Relaxed structures: P63mc InN(0001)A on R-3m GeSb2Te4(0001)

4 cells of InN(0001)A on 3 of GeSb2Te4(0001), with [2-1-10] along [10-10]; the film is strained by +4.2% and +4.2% in the plane and −3.5% along its normal. The learned potential PET-MAD placed the film on the substrate, for up to three pairs of terminations. DFT then relaxed up to 6 Å on each side of the interface, with the rest of the substrate held and the rest of the film rigid, and the same atoms of each slab alone.

The strained slab of P63mc InN(0001)A alone (32 In and 32 N atoms), relaxed in r2SCAN+rVV10:
64
Lattice="0 7.3783 0 -6.3898 -3.6891 0 0 0 34.56" pbc="T T F"
N -3.567 -1.57 6.777
In -5.485 -1.569 7.885
In -2.609 0.091 7.885
In -2.608 4.148 7.885
N -1.438 2.119 8.294
In -5.697 2.12 8.507
N -4.657 0.318 8.711
N -4.656 3.923 8.71
N -1.389 5.809 8.711
In -1.438 2.12 10.581
In -4.616 0.247 10.868
In -4.616 3.993 10.868
In -1.47 5.809 10.868
N -5.735 -1.569 11.36
N -2.483 0.308 11.36
N -5.697 2.12 11.364
N -2.483 3.932 11.36
In -5.697 -1.57 13.543
In -2.503 0.275 13.543
In -5.697 2.119 13.543
In -2.503 3.964 13.543
N -4.632 0.275 14.121
N -1.437 2.12 14.121
N -4.632 3.964 14.121
N -1.437 5.809 14.121
In -4.634 0.274 16.301
In -1.439 2.119 16.301
In -4.634 3.963 16.301
In -1.439 5.808 16.301
N -5.699 -1.571 16.883
N -2.504 0.274 16.883
N -5.699 2.118 16.883
N -2.504 3.963 16.883
In -5.697 -1.57 19.062
In -2.503 0.275 19.062
In -5.697 2.119 19.062
In -2.503 3.964 19.062
N -4.632 0.275 19.641
N -1.437 2.12 19.641
N -4.632 3.964 19.641
N -1.437 5.809 19.641
In -4.634 0.274 21.821
In -1.439 2.119 21.821
In -4.634 3.963 21.821
In -1.439 5.808 21.821
N -5.699 -1.571 22.403
N -2.504 0.274 22.403
N -5.699 2.118 22.403
N -2.504 3.963 22.403
In -5.701 -1.574 24.548
In -2.49 0.244 24.584
In -5.732 2.115 24.581
In -2.49 3.987 24.58
N -4.65 0.247 25.142
N -1.412 2.118 25.143
N -4.65 3.985 25.143
N -1.44 5.804 25.106
In -4.507 0.495 27.287
In -1.705 2.116 27.288
In -4.501 3.724 27.285
In -1.442 5.8 27.322
N -2.489 0.237 27.713
N -5.737 2.111 27.726
N -2.49 3.988 27.738

The interface (6 Ge, 32 In, 32 N, 12 Sb and 24 Te atoms), relaxed in r2SCAN+rVV10:
106
Lattice="0 7.3783 0 -6.3898 -3.6891 0 0 0 64" pbc="T T F"
Te -6.388 -1.229 7.589
Te -2.128 -1.229 7.589
Te -4.258 2.46 7.589
Sb -6.384 1.232 9.288
Sb -2.124 1.232 9.288
Sb -4.254 4.921 9.288
Te -6.388 -3.687 11.298
Te -4.258 0.002 11.298
Te -2.129 3.691 11.298
Ge -2.13 -1.23 12.955
Ge -4.26 2.459 12.955
Ge 0 2.459 12.955
Te -4.26 -2.459 14.643
Te -2.13 1.23 14.643
Te 0 4.919 14.643
Sb -4.26 0 16.652
Sb 0 0 16.652
Sb -2.13 3.689 16.652
Te -2.13 -1.23 18.352
Te -4.26 2.459 18.352
Te 0 2.459 18.352
Te -4.26 -2.459 21.307
Te -2.13 1.23 21.307
Te 0 4.919 21.307
Sb -4.26 0 23.007
Sb 0 0 23.007
Sb -2.13 3.689 23.007
Te -2.13 -1.23 25.016
Te -4.26 2.459 25.016
Te 0 2.459 25.016
Ge -4.26 -2.459 26.705
Ge -2.13 1.23 26.705
Ge 0 4.919 26.705
Te -4.264 0.001 28.312
Te -0.024 0.015 28.302
Te -2.116 3.7 28.326
Sb -4.249 2.361 30.186
Sb -2.095 6.07 30.25
Te -4.409 -2.362 31.762
Te -2.108 1.301 31.812
Sb -6.309 1.062 31.874
Te -0.115 6.701 34.015
In -3.364 1.311 34.39
In -0.183 3.243 34.414
In -3.45 5.05 34.414
N -4.616 3.067 34.944
N -4.458 -0.475 35.016
N -1.234 5.184 34.974
N -1.464 1.788 35.149
In -4.49 -0.42 37.213
In -1.308 1.487 37.224
In -4.545 3.229 37.191
In -1.291 5.157 37.207
N -3.439 5.078 37.687
N -3.454 1.425 37.757
N -0.216 3.331 37.758
N -0.259 7.001 37.755
In -3.439 1.44 39.935
In -0.244 3.285 39.935
In -3.439 5.13 39.935
In -0.244 6.974 39.935
N -4.504 -0.404 40.516
N -1.309 1.44 40.516
N -4.504 3.285 40.516
N -1.309 5.13 40.516
In -4.502 -0.404 42.696
In -1.308 1.441 42.696
In -4.502 3.286 42.696
In -1.308 5.13 42.696
N -3.437 1.441 43.274
N -0.242 3.286 43.274
N -3.437 5.131 43.274
N -0.242 6.975 43.274
In -3.439 1.44 45.454
In -0.244 3.285 45.454
In -3.439 5.13 45.454
In -0.244 6.974 45.454
N -4.504 -0.404 46.036
N -1.309 1.44 46.036
N -4.504 3.285 46.036
N -1.309 5.13 46.036
In -4.502 -0.404 48.215
In -1.308 1.441 48.215
In -4.502 3.286 48.215
In -1.308 5.13 48.215
N -3.437 1.441 48.794
N -0.242 3.286 48.794
N -3.437 5.131 48.794
N -0.242 6.975 48.794
In -0.244 6.973 50.936
In -3.44 1.438 51.015
In -0.242 3.284 51.016
In -3.44 5.13 51.015
N -4.504 -0.405 51.403
N -1.294 1.415 51.437
N -4.532 3.285 51.437
N -1.295 5.154 51.436
In -4.505 -0.406 53.64
In -1.317 1.453 53.635
In -4.485 3.282 53.634
In -1.319 5.111 53.633
N -3.441 1.431 53.83
N -0.239 3.282 53.829
N -3.445 5.134 53.828
N -0.244 6.972 54.26
In -0.235 6.955 56.436

The strained slab of P63mc InN(0001)A alone (32 In and 32 N atoms), relaxed in r2SCAN+rVV10:
64
Lattice="0 7.3783 0 -6.3898 -3.6891 0 0 0 35.84" pbc="T T F"
In -3.422 1.466 7.074
In -0.279 3.281 7.075
In -3.419 5.094 7.075
N -4.503 -0.409 7.306
N -1.349 1.504 7.322
N -4.426 3.281 7.322
N -1.346 5.059 7.322
In -1.283 1.39 9.477
In -4.555 3.28 9.477
In -1.282 5.169 9.477
In -4.503 -0.41 9.598
N -3.44 1.433 10.049
N -0.241 3.279 10.049
N -3.439 5.126 10.049
N -0.243 6.969 10.107
In -3.438 1.435 12.253
In -0.243 3.279 12.253
In -3.438 5.124 12.253
In -0.243 6.968 12.253
N -4.503 -0.41 12.835
N -1.308 1.435 12.835
N -4.503 3.279 12.835
N -1.308 5.124 12.835
In -4.502 -0.409 15.014
In -1.307 1.435 15.014
In -4.502 3.28 15.014
In -1.307 5.124 15.014
N -3.436 1.436 15.593
N -0.241 3.28 15.593
N -3.436 5.125 15.593
N -0.241 6.969 15.593
In -3.438 1.435 17.773
In -0.243 3.279 17.773
In -3.438 5.124 17.773
In -0.243 6.968 17.773
N -4.503 -0.41 18.355
N -1.308 1.435 18.355
N -4.503 3.279 18.355
N -1.308 5.124 18.355
In -4.502 -0.409 20.534
In -1.307 1.435 20.534
In -4.502 3.28 20.534
In -1.307 5.124 20.534
N -3.436 1.436 21.113
N -0.241 3.28 21.113
N -3.436 5.125 21.113
N -0.241 6.969 21.113
In -3.439 1.432 23.334
In -0.241 3.278 23.334
In -3.439 5.124 23.334
In -0.244 6.967 23.255
N -4.503 -0.411 23.722
N -1.294 1.409 23.756
N -4.531 3.279 23.755
N -1.295 5.148 23.754
In -4.504 -0.411 25.959
In -1.316 1.447 25.954
In -4.484 3.276 25.953
In -1.319 5.105 25.952
N -3.44 1.426 26.149
N -0.238 3.276 26.148
N -3.444 5.128 26.146
N -0.243 6.966 26.579
In -0.234 6.949 28.755
